Relaxed structures from a DFT study of gaseous BMe2(OMe); name: methoxydimethylborane

They can include metastable forms and fragments. An ion may have rearranged or come apart. Learned potentials proposed many of the starting structures.

The neutral form of BMe2(OMe) (1 B, 3 C, 9 H and 1 O atoms, singlet), relaxed in ωB97X-D3(BJ):
14
pbc="F F F"
B 0.281 -0.179 0.317
C 1.255 -0.857 1.355
H 2.087 -0.174 1.601
H 0.729 -1.037 2.309
H 1.675 -1.81 1.002
C -0.43 1.208 0.601
H -0.139 1.961 -0.152
H -0.187 1.616 1.593
H -1.528 1.119 0.531
C -0.784 -0.343 -1.866
O 0.074 -0.85 -0.856
H -0.766 -1.048 -2.71
H -1.821 -0.251 -1.503
H -0.447 0.645 -2.222

The cation of BMe2(OMe) (1 B, 3 C, 9 H and 1 O atoms, charge +1, doublet), relaxed in ωB97X-D3(BJ):
14
pbc="F F F"
B -0.443 0.036 0.044
C -2.023 -0.135 -0.07
H -2.324 -1.144 0.246
H -2.36 0.046 -1.1
H -2.419 0.632 0.619
C 0.282 -1.126 -1.023
H -0.464 -1.725 -1.553
H 0.858 -0.45 -1.675
H 0.882 -1.699 -0.298
C 1.685 1.129 0.974
O 0.296 0.817 0.735
H 1.874 0.986 2.044
H 1.842 2.176 0.687
H 2.313 0.457 0.371
